Relaxed structures from a DFT study of a Si dangling bond (backed by three O) near the interface of SiO2 on Si(001) (model 2)

They can include metastable forms and reference structures, such as a clean host or a free molecule. Learned potentials proposed many of the starting structures, and made any amorphous part.

A reaction's end (H8NO84Si167, net moment 1 μB), relaxed in r2SCAN:
260
Lattice="12.1738 0 0 0 12.1738 0 0.0833 -0.0539 29.9199" pbc="T T T"
H 12.112 8.172 0.054
Si 9.066 6.953 0.218
Si 7.023 10.753 0.562
Si 4.103 5.24 0.681
O 7.851 7.945 0.654
Si 0.937 0.415 0.83
O 8.587 5.573 0.912
O 3.84 6.793 1.047
H 3.501 1.24 1.119
Si 10.056 3.013 1.087
Si 11.162 7.752 1.1
O 2.042 11.42 1.134
Si 4.886 1.763 1.239
Si 0.02 4.089 1.229
Si 10.911 11.651 1.264
Si 7.313 8.838 1.948
O 2.982 9.1 1.869
Si 6.134 0.059 2.225
Si 8.73 4.594 2.227
Si 1.134 2.333 2.309
Si 4.731 3.763 2.385
Si 3.533 7.651 2.409
Si 9.914 1.158 2.479
Si 12.055 6.065 2.465
Si 10.989 9.658 2.463
Si 2.508 10.561 2.451
Si 6.74 4.274 3.533
Si 5.582 7.999 3.498
Si 7.925 0.664 3.636
Si 9.028 9.189 3.619
Si 4.342 11.496 3.618
Si 2.954 3.005 3.693
Si 1.796 6.677 3.705
Si 10.266 5.461 3.814
Si 0.634 10.223 3.826
Si 11.639 1.814 3.878
Si 6.125 6.128 4.887
Si 3.675 1.163 4.98
Si 7.305 2.481 4.987
Si 9.641 7.351 5.04
Si 4.936 9.711 5.01
Si 8.49 10.995 5.013
Si 2.389 4.841 5.054
Si 0.045 12.106 5.129
Si 10.964 3.661 5.156
Si 1.218 8.431 5.167
Si 5.486 1.831 6.348
Si 4.29 5.482 6.304
Si 1.889 0.564 6.418
Si 9.108 3.034 6.424
Si 7.856 6.703 6.394
Si 11.5 7.886 6.434
Si 3.102 9.096 6.398
Si 6.702 10.36 6.398
Si 10.332 11.539 6.403
Si 0.611 4.272 6.484
Si 6.097 0.012 7.734
Si 4.88 3.663 7.712
Si 3.68 7.273 7.739
Si 9.737 1.195 7.757
Si 1.247 2.399 7.766
Si 8.499 4.875 7.758
Si 12.143 6.091 7.815
Si 7.281 8.531 7.758
Si 10.938 9.728 7.777
Si 2.481 10.92 7.77
Si 7.921 0.582 9.107
Si 11.581 1.78 9.113
Si 3.067 3.04 9.108
Si 6.686 4.25 9.119
Si 10.317 5.462 9.147
Si 1.837 6.718 9.114
Si 5.467 7.918 9.122
Si 9.108 9.119 9.118
Si 0.62 10.334 9.108
Si 4.293 11.572 9.113
Si 2.447 4.878 10.446
Si 3.668 1.206 10.48
Si 7.29 2.39 10.457
Si 10.943 3.604 10.458
Si 6.098 6.101 10.466
Si 9.727 7.316 10.484
Si 1.227 8.538 10.499
Si 4.876 9.757 10.477
Si 8.527 10.945 10.483
Si 12.194 12.135 10.503
Si 9.117 2.965 11.805
Si 0.604 4.261 11.773
Si 4.276 5.483 11.808
Si 7.911 6.729 11.842
Si 11.547 7.94 11.845
Si 3.051 9.184 11.848
Si 6.698 10.366 11.835
Si 1.86 0.566 11.861
Si 5.484 1.794 11.855
Si 10.362 11.505 11.86
Si 1.26 2.452 13.111
Si 8.504 4.827 13.087
Si 12.123 6.074 13.123
Si 3.689 7.335 13.129
Si 9.711 1.139 13.196
Si 4.911 3.663 13.169
Si 7.349 8.596 13.21
Si 10.982 9.72 13.307
Si 2.439 10.943 13.323
Si 6.033 12.127 13.25
Si 11.607 1.812 14.414
Si 1.804 6.74 14.371
Si 3.086 3.044 14.484
Si 6.743 4.277 14.526
Si 10.27 5.434 14.46
Si 5.516 7.946 14.5
Si 7.867 0.525 14.584
Si 9.145 9.146 14.686
Si 0.614 10.336 14.735
Si 4.266 11.501 14.736
Si 2.543 4.98 15.681
Si 7.397 2.449 15.845
Si 10.969 3.601 15.763
Si 6.351 6.205 15.82
Si 12.189 0.149 15.948
Si 3.669 1.287 15.941
Si 9.403 7.108 15.877
Si 1.161 8.351 15.967
Si 4.846 9.561 16.091
Si 8.491 10.972 16.113
O 7.865 6.662 16.453
Si 0.607 4.487 16.925
Si 4.218 6.029 17.026
Si 10.131 0.265 17.135
Si 11.488 7.286 17.119
Si 5.554 2.002 17.179
Si 9.356 2.592 17.163
Si 1.801 0.918 17.322
Si 3.207 8.219 17.282
Si 6.744 9.938 17.5
O 12.128 5.852 17.595
O 5.29 3.313 18.112
O 6.026 0.854 18.239
H 2.165 11.968 18.225
Si 1.447 3.006 18.484
O 11.342 8.059 18.545
O 9.133 3.335 18.656
Si 4.246 4.404 18.7
O 2.986 8.541 18.896
Si 5.987 11.588 18.944
O 2.861 3.618 19.057
O 9.924 10.163 19.171
Si 10.579 11.638 19.239
Si 7.266 8.4 19.329
O 8.821 7.858 19.428
O 6.243 7.132 19.505
Si 10.241 8.634 19.544
O 4.525 11.376 19.617
O 0.43 2.912 19.76
O 12.108 11.656 19.815
O 4.862 4.94 20.107
Si 8.902 3.261 20.249
O 7.053 11.704 20.208
O 9.696 0.179 20.426
Si 2.924 8.343 20.498
O 7.866 2.036 20.577
Si 5.358 6.374 20.65
H 7.05 9.217 20.552
O 2.335 0.05 20.842
Si 8.172 0.493 20.767
O 10.288 2.932 21.011
O 8.217 4.54 20.969
O 4.052 7.279 21.001
O 1.426 7.941 20.963
O 10.942 8.659 20.996
Si 3.656 11.28 20.97
Si 11.886 2.76 21.182
O 3.236 9.752 21.223
Si 0.748 12.102 21.154
O 0.111 1.294 21.744
Si 12.177 7.914 21.732
O 11.717 6.37 21.812
O 6.29 6.026 21.947
O 4.583 11.73 22.217
O 0.163 3.845 22.277
Si 7.32 4.822 22.306
O 0.605 10.978 22.284
N 8.221 0.103 22.543
O 6.556 3.443 22.746
H 7.863 11.343 22.748
H 9.206 0.088 22.82
Si 12.025 5.274 22.945
H 7.741 0.737 23.196
O 0.075 8.636 23.198
O 8.242 5.214 23.587
Si 12.211 10.213 23.569
O 1.152 5.786 23.731
Si 4.607 0.007 23.764
O 4.97 1.578 23.751
O 10.694 10.787 23.822
O 10.815 5.263 24
Si 6.09 2.674 24.093
O 3.172 11.89 24.433
Si 9.425 4.789 24.62
O 5.785 11.412 24.561
O 7.352 1.83 24.737
O 9.541 3.169 24.762
O 8.222 10.598 24.812
O 0.967 10.507 24.865
O 3.24 5.194 25.016
O 5.604 6.346 24.976
O 6.295 8.881 24.956
O 5.508 3.742 25.126
Si 9.739 11.071 25.11
Si 1.655 5.39 25.201
O 9.629 0.526 25.253
Si 6.716 10.378 25.379
Si 8.818 1.923 25.479
Si 4.737 5.096 25.532
Si 2.392 10.966 25.506
O 0.972 3.962 25.603
Si 6.045 7.598 25.898
O 3.31 9.693 25.892
O 9.206 5.468 26.072
O 1.295 6.606 26.212
O 10.336 10.142 26.26
O 2.922 2.47 26.548
O 7.397 7.265 26.71
O 0.457 1.541 26.813
Si 1.378 2.902 26.772
O 2.159 11.754 26.89
O 8.679 2.216 27.043
O 4.864 7.91 26.952
O 6.647 10.552 26.989
O 4.719 5.16 27.142
H 3.611 2.612 27.208
Si 8.284 6.038 27.282
Si 3.732 8.994 27.308
O 12.032 8.482 27.515
Si 1.105 7.408 27.613
Si 11.151 9.851 27.625
Si 0.912 0.228 27.688
O 7.298 4.832 27.749
O 2.432 8.285 27.946
O 12.023 11.196 27.86
O 5.453 2.918 28.088
O 1.137 3.684 28.144
Si 5.773 4.512 28.175
O 5.496 0.304 28.267
O 4.408 10.064 28.327
Si 5.824 10.879 28.394
O 9.269 0.139 28.484
O 9.159 6.603 28.519
Si 8.852 1.704 28.566
O 0.93 6.258 28.747
O 10.007 9.781 28.785
Si 5.849 1.675 29.072
O 1.28 0.751 29.172
O 7.445 1.801 29.341
Si 1.318 4.763 29.318
O 9.872 2.642 29.386
O 5.5 5.129 29.629
Si 9.386 11.095 29.606
O 2.897 4.695 29.738

A reaction's end (H8NO84Si167, net moment 1 μB), relaxed in r2SCAN:
260
Lattice="12.1738 0 0 0 12.1738 0 0.0833 -0.0539 29.9199" pbc="T T T"
H 12.132 8.184 0.064
Si 9.072 6.944 0.205
Si 7.024 10.743 0.559
Si 4.11 5.247 0.664
O 7.855 7.927 0.666
Si 0.941 0.414 0.822
O 8.615 5.567 0.925
H 3.533 1.232 1.124
Si 10.072 3.009 1.133
O 3.868 6.799 1.052
Si 11.167 7.755 1.092
O 2.047 11.423 1.142
Si 4.917 1.763 1.225
Si 0.032 4.097 1.236
Si 10.913 11.65 1.269
Si 7.321 8.834 1.946
O 2.992 9.101 1.882
Si 6.15 0.056 2.222
Si 8.737 4.598 2.242
Si 1.141 2.334 2.308
Si 4.741 3.763 2.371
Si 3.545 7.65 2.409
Si 9.928 1.146 2.508
Si 12.06 6.073 2.468
Si 10.997 9.655 2.466
Si 2.517 10.564 2.453
Si 6.74 4.276 3.537
Si 5.59 7.998 3.505
Si 7.931 0.661 3.646
Si 9.036 9.188 3.622
Si 4.354 11.498 3.617
Si 2.965 3.006 3.684
Si 1.802 6.679 3.704
Si 10.278 5.465 3.826
Si 0.64 10.222 3.827
Si 11.658 1.812 3.889
Si 6.131 6.127 4.897
Si 3.682 1.164 4.978
Si 7.311 2.481 4.992
Si 9.643 7.353 5.048
Si 4.942 9.713 5.014
Si 8.494 10.991 5.02
Si 2.395 4.84 5.051
Si 0.056 12.103 5.134
Si 10.975 3.659 5.16
Si 1.227 8.431 5.167
Si 4.293 5.48 6.308
Si 1.901 0.562 6.42
Si 5.491 1.83 6.35
Si 9.115 3.035 6.425
Si 7.858 6.704 6.402
Si 11.506 7.889 6.432
Si 3.107 9.095 6.401
Si 6.706 10.357 6.404
Si 10.339 11.538 6.403
Si 0.621 4.273 6.485
Si 6.1 0.011 7.735
Si 4.884 3.66 7.714
Si 3.683 7.273 7.742
Si 9.741 1.193 7.759
Si 1.253 2.399 7.768
Si 8.501 4.874 7.762
Si 12.145 6.091 7.815
Si 7.282 8.53 7.766
Si 10.941 9.728 7.779
Si 2.49 10.919 7.773
Si 7.924 0.583 9.108
Si 11.586 1.779 9.113
Si 3.07 3.038 9.11
Si 6.689 4.25 9.122
Si 10.319 5.463 9.149
Si 1.836 6.717 9.115
Si 5.468 7.917 9.128
Si 9.111 9.119 9.121
Si 0.625 10.333 9.109
Si 4.299 11.571 9.117
Si 2.445 4.876 10.447
Si 3.672 1.203 10.485
Si 7.291 2.389 10.46
Si 10.943 3.601 10.456
Si 6.1 6.1 10.471
Si 9.727 7.316 10.486
Si 1.228 8.536 10.499
Si 4.876 9.757 10.487
Si 8.529 10.944 10.486
Si 12.197 12.134 10.503
Si 9.119 2.961 11.808
Si 0.602 4.256 11.773
Si 4.274 5.482 11.808
Si 7.911 6.73 11.846
Si 11.547 7.94 11.844
Si 6.7 10.367 11.839
Si 1.863 0.564 11.863
Si 5.487 1.791 11.86
Si 3.047 9.185 11.856
Si 10.366 11.502 11.863
Si 1.252 2.446 13.113
Si 8.5 4.825 13.086
Si 12.125 6.073 13.12
Si 3.684 7.333 13.13
Si 9.713 1.134 13.2
Si 4.907 3.658 13.165
Si 7.351 8.597 13.215
Si 10.981 9.719 13.314
Si 2.433 10.942 13.336
Si 6.037 12.128 13.257
Si 11.608 1.796 14.422
Si 1.799 6.741 14.373
Si 3.078 3.043 14.476
Si 6.742 4.265 14.523
Si 10.273 5.431 14.452
Si 5.512 7.951 14.498
Si 7.872 0.519 14.592
Si 9.138 9.162 14.696
Si 4.267 11.5 14.738
Si 0.604 10.341 14.751
Si 10.98 3.598 15.746
Si 2.546 4.982 15.676
Si 6.35 6.199 15.809
Si 3.658 1.289 15.932
Si 7.404 2.445 15.851
Si 9.401 7.11 15.866
Si 12.162 0.145 15.984
Si 1.152 8.348 15.972
Si 4.848 9.559 16.098
Si 8.488 10.98 16.144
O 7.866 6.651 16.427
Si 0.613 4.477 16.927
Si 4.219 6.029 17.025
Si 11.481 7.279 17.13
Si 10.118 0.277 17.205
Si 5.549 1.991 17.169
Si 9.37 2.616 17.167
Si 1.797 0.905 17.326
Si 3.203 8.218 17.29
Si 6.737 9.934 17.515
O 12.125 5.843 17.583
O 5.299 3.325 18.067
O 5.966 0.825 18.207
H 2.175 11.949 18.213
Si 1.447 2.99 18.489
O 11.328 8.051 18.545
O 9.195 3.426 18.612
Si 4.252 4.392 18.69
O 2.994 8.522 18.898
O 2.872 3.598 19.027
Si 5.999 11.584 18.97
O 9.928 10.169 19.151
Si 7.262 8.388 19.349
Si 10.528 11.661 19.345
O 8.822 7.866 19.436
O 6.254 7.104 19.503
Si 10.24 8.65 19.554
O 4.533 11.347 19.629
O 0.441 2.914 19.76
O 12.09 11.67 19.836
O 4.86 4.921 20.091
Si 8.907 3.236 20.202
O 7.099 11.68 20.154
O 7.89 2 20.372
O 9.672 0.147 20.544
Si 2.932 8.322 20.507
H 7.018 9.21 20.558
Si 5.369 6.346 20.654
O 2.339 0.025 20.824
Si 8.122 0.492 20.905
O 10.294 2.908 20.969
O 8.228 4.507 20.952
O 4.063 7.255 20.994
O 1.433 7.908 20.953
O 10.967 8.677 20.987
Si 3.663 11.261 20.984
Si 11.882 2.75 21.182
O 3.237 9.728 21.226
Si 0.754 12.099 21.169
Si 12.185 7.912 21.731
O 0.153 1.306 21.753
O 11.697 6.375 21.806
O 6.289 5.969 21.942
O 4.575 11.7 22.237
O 0.143 3.852 22.266
Si 7.343 4.775 22.299
O 0.63 10.976 22.3
N 7.841 0.354 22.557
H 8.386 8.33 22.62
O 6.637 3.385 22.767
Si 12.009 5.277 22.937
H 7.516 11.632 22.886
H 8.6 0.653 23.148
O 0.102 8.629 23.193
O 8.257 5.238 23.563
Si 12.215 10.206 23.574
O 1.143 5.787 23.716
Si 4.613 0.001 23.776
O 4.964 1.567 23.775
O 10.706 10.756 23.823
O 10.82 5.268 24.013
Si 6.119 2.628 24.107
O 3.155 11.895 24.425
Si 9.419 4.783 24.601
O 5.724 11.388 24.641
O 9.521 3.164 24.714
O 8.207 10.601 24.82
O 0.967 10.489 24.88
O 7.285 1.899 24.981
O 5.45 3.755 25.044
O 3.214 5.24 25.034
O 5.593 6.359 24.963
O 6.302 8.874 24.975
Si 9.722 11.09 25.064
O 9.616 0.538 25.242
Si 1.629 5.407 25.195
Si 6.717 10.375 25.39
Si 8.82 1.938 25.496
Si 4.726 5.1 25.496
Si 2.392 10.97 25.499
O 0.959 3.976 25.612
Si 6.036 7.592 25.903
O 3.312 9.699 25.899
O 9.198 5.452 26.064
O 1.247 6.621 26.203
O 10.313 10.191 26.261
O 2.906 2.456 26.55
O 7.376 7.238 26.732
O 0.448 1.55 26.823
Si 1.371 2.909 26.768
O 2.152 11.753 26.89
O 4.854 7.901 26.963
O 6.663 10.522 27.016
O 8.856 2.268 27.068
O 4.729 5.151 27.115
H 3.62 2.647 27.167
Si 8.279 6.014 27.272
Si 3.724 8.991 27.306
O 12.012 8.5 27.518
Si 1.082 7.424 27.601
Si 11.134 9.875 27.605
Si 0.909 0.231 27.682
O 7.308 4.801 27.756
O 2.417 8.286 27.942
O 12.017 11.207 27.883
O 5.432 2.908 28.076
O 1.139 3.687 28.15
Si 5.771 4.501 28.148
O 5.503 0.287 28.284
O 4.402 10.051 28.342
Si 5.82 10.859 28.389
O 9.28 0.148 28.51
O 9.156 6.581 28.518
Si 8.897 1.723 28.57
O 0.913 6.27 28.743
O 10.005 9.784 28.789
Si 5.867 1.674 29.047
O 1.283 0.753 29.174
O 7.461 1.828 29.298
Si 1.309 4.779 29.306
O 9.896 2.633 29.448
O 5.494 5.119 29.607
Si 9.388 11.094 29.605
O 2.883 4.716 29.753

A reaction's end (H8NO84Si167, net moment 1 μB), relaxed in r2SCAN:
260
Lattice="12.1738 0 0 0 12.1738 0 0.0833 -0.0539 29.9199" pbc="T T T"
H 12.128 8.163 0.078
Si 9.06 6.962 0.221
Si 7.035 10.77 0.552
Si 4.122 5.243 0.675
O 7.85 7.965 0.65
Si 0.92 0.405 0.819
Si 10.046 3.002 1.034
O 8.57 5.607 0.958
H 3.551 1.248 1.079
O 3.861 6.796 1.051
Si 11.159 7.75 1.105
O 2.041 11.424 1.133
Si 4.938 1.777 1.193
Si 0.014 4.083 1.206
Si 10.904 11.65 1.278
Si 7.313 8.856 1.938
O 2.982 9.1 1.879
Si 6.145 0.069 2.213
Si 8.731 4.577 2.219
Si 1.129 2.332 2.294
Si 4.748 3.756 2.374
Si 3.537 7.649 2.406
Si 2.51 10.566 2.445
Si 9.913 1.17 2.472
Si 12.05 6.052 2.459
Si 10.99 9.655 2.47
Si 6.745 4.267 3.538
Si 5.585 8.001 3.498
Si 7.929 0.667 3.634
Si 9.028 9.186 3.622
Si 4.349 11.502 3.607
Si 2.957 3.005 3.671
Si 1.792 6.671 3.696
Si 10.27 5.442 3.815
Si 0.636 10.224 3.824
Si 11.641 1.816 3.87
Si 6.129 6.126 4.889
Si 3.673 1.165 4.972
Si 7.307 2.476 4.996
Si 2.392 4.837 5.045
Si 9.636 7.34 5.035
Si 4.936 9.717 5.007
Si 8.49 10.995 5.013
Si 0.043 12.108 5.123
Si 10.971 3.652 5.162
Si 1.22 8.427 5.16
Si 5.483 1.83 6.349
Si 4.29 5.48 6.302
Si 1.889 0.565 6.413
Si 9.11 3.033 6.429
Si 7.853 6.703 6.398
Si 11.498 7.884 6.423
Si 3.101 9.094 6.395
Si 6.701 10.362 6.398
Si 10.332 11.539 6.4
Si 0.618 4.271 6.484
Si 6.093 0.012 7.736
Si 4.879 3.661 7.713
Si 3.679 7.274 7.739
Si 9.737 1.191 7.761
Si 1.248 2.399 7.77
Si 8.494 4.875 7.762
Si 12.14 6.09 7.813
Si 7.277 8.532 7.76
Si 10.933 9.724 7.774
Si 2.48 10.92 7.767
Si 7.919 0.583 9.109
Si 11.58 1.78 9.117
Si 3.065 3.039 9.113
Si 6.683 4.253 9.125
Si 10.312 5.465 9.149
Si 1.831 6.719 9.114
Si 5.465 7.92 9.126
Si 9.104 9.118 9.121
Si 0.617 10.332 9.106
Si 4.29 11.571 9.116
Si 2.44 4.878 10.45
Si 3.667 1.203 10.487
Si 7.288 2.391 10.461
Si 10.935 3.605 10.458
Si 6.095 6.105 10.476
Si 9.72 7.316 10.491
Si 1.222 8.538 10.5
Si 4.871 9.758 10.489
Si 8.523 10.943 10.487
Si 12.19 12.132 10.505
Si 9.112 2.965 11.814
Si 0.593 4.264 11.773
Si 4.268 5.488 11.814
Si 11.54 7.945 11.849
Si 6.697 10.369 11.845
Si 1.856 0.564 11.864
Si 5.485 1.791 11.861
Si 7.905 6.731 11.858
Si 3.042 9.186 11.858
Si 10.358 11.501 11.867
Si 1.238 2.45 13.108
Si 8.492 4.824 13.102
Si 12.122 6.08 13.127
Si 3.674 7.338 13.142
Si 9.706 1.133 13.204
Si 4.909 3.66 13.164
Si 7.348 8.603 13.228
Si 10.974 9.722 13.325
Si 2.427 10.941 13.34
Si 6.035 12.131 13.264
Si 11.6 1.792 14.424
Si 1.788 6.751 14.394
Si 3.068 3.054 14.457
Si 6.734 4.259 14.544
Si 10.271 5.439 14.459
Si 5.507 7.956 14.507
Si 7.87 0.524 14.606
Si 9.134 9.17 14.719
Si 4.261 11.505 14.739
Si 0.599 10.341 14.762
Si 10.98 3.6 15.743
Si 2.553 4.982 15.676
Si 6.345 6.204 15.819
Si 3.64 1.305 15.91
Si 7.397 2.436 15.882
Si 9.397 7.113 15.883
Si 12.156 0.145 15.988
Si 1.137 8.353 16.005
Si 4.835 9.563 16.106
Si 8.482 10.996 16.172
O 7.86 6.654 16.441
Si 0.627 4.449 16.917
Si 4.215 6.041 17.033
Si 10.098 0.311 17.245
Si 5.508 2.001 17.168
Si 9.37 2.652 17.184
Si 11.474 7.248 17.161
Si 1.801 0.899 17.323
Si 3.196 8.226 17.314
Si 6.716 9.95 17.533
O 12.137 5.811 17.566
O 5.318 3.352 18.061
O 5.788 0.819 18.243
H 2.196 11.944 18.207
Si 1.472 2.978 18.491
O 9.206 3.509 18.617
O 11.309 7.909 18.63
Si 4.264 4.408 18.696
O 3.008 8.528 18.927
O 2.894 3.595 19.025
Si 5.894 11.567 18.985
O 10.057 10.135 19.07
Si 10.616 11.629 19.327
Si 7.233 8.433 19.395
O 8.793 7.925 19.502
O 6.246 7.137 19.562
Si 10.251 8.628 19.584
O 4.468 11.253 19.67
Si 8.237 0.599 19.837
O 0.494 2.898 19.787
O 12.14 11.666 19.885
O 4.869 4.934 20.101
Si 8.942 3.34 20.212
O 6.996 11.801 20.195
O 7.928 2.08 20.407
O 9.642 0.081 20.503
Si 2.91 8.312 20.533
H 6.973 9.28 20.584
Si 5.36 6.354 20.694
O 2.347 0.058 20.9
O 10.326 2.958 20.95
O 1.407 7.876 20.936
O 8.251 4.562 21.011
O 4.047 7.254 21.032
O 10.959 8.705 21.025
Si 3.629 11.233 21.047
Si 11.911 2.781 21.194
Si 0.765 12.119 21.233
O 3.158 9.714 21.288
Si 12.177 7.91 21.745
O 0.106 1.318 21.788
O 11.67 6.38 21.816
O 6.271 5.963 21.986
O 0.159 3.872 22.286
O 4.574 11.664 22.27
Si 7.346 4.795 22.362
O 0.628 11.004 22.361
H 8.522 1.835 22.66
O 6.672 3.373 22.796
H 9.916 1.028 22.935
Si 12.003 5.298 22.959
H 8.482 0.285 23.15
O 0.135 8.623 23.202
N 8.971 1.168 23.281
O 8.253 5.246 23.627
Si 12.234 10.189 23.619
O 4.958 1.576 23.734
O 1.14 5.821 23.721
Si 4.609 0.008 23.797
O 10.727 10.728 23.879
O 10.819 5.295 24.03
Si 6.096 2.639 24.144
O 3.156 11.907 24.455
O 9.574 3.175 24.731
Si 9.438 4.774 24.651
O 5.741 11.424 24.65
O 8.223 10.646 24.784
O 0.995 10.457 24.915
O 7.236 1.872 24.988
O 5.411 3.78 25.037
O 3.223 5.306 25.019
O 5.624 6.377 24.971
O 6.329 8.897 24.966
Si 1.637 5.434 25.196
Si 9.755 11.007 25.154
Si 8.87 1.798 25.281
Si 6.742 10.402 25.376
O 9.749 0.399 25.54
Si 4.725 5.141 25.502
Si 2.411 10.964 25.532
O 0.987 3.99 25.597
Si 6.078 7.616 25.901
O 3.351 9.706 25.916
O 9.236 5.462 26.102
O 1.248 6.631 26.218
O 10.28 9.963 26.264
O 2.937 2.465 26.5
Si 1.403 2.91 26.743
O 7.421 7.264 26.721
O 0.475 1.557 26.792
O 8.823 2.213 26.917
O 2.155 11.742 26.921
O 4.903 7.915 26.97
O 6.687 10.539 27.005
H 3.649 2.631 27.128
O 4.717 5.178 27.119
Si 8.294 6.027 27.285
Si 3.764 8.991 27.32
Si 1.121 7.415 27.63
O 12.055 8.486 27.592
Si 11.13 9.827 27.621
Si 0.879 0.227 27.659
O 7.296 4.828 27.748
O 11.967 11.21 27.786
O 2.466 8.27 27.952
O 5.411 2.929 28.059
O 1.19 3.679 28.133
Si 5.765 4.518 28.143
O 5.493 0.3 28.262
Si 8.899 1.728 28.424
O 4.434 10.055 28.354
Si 5.843 10.88 28.378
O 9.288 0.146 28.489
O 9.159 6.585 28.54
O 0.963 6.257 28.764
O 10.021 9.784 28.823
Si 5.887 1.691 29.007
O 1.221 0.733 29.163
O 7.479 1.842 29.209
O 9.886 2.641 29.346
Si 1.336 4.755 29.306
O 5.499 5.126 29.609
Si 9.395 11.118 29.596
O 2.899 4.681 29.78
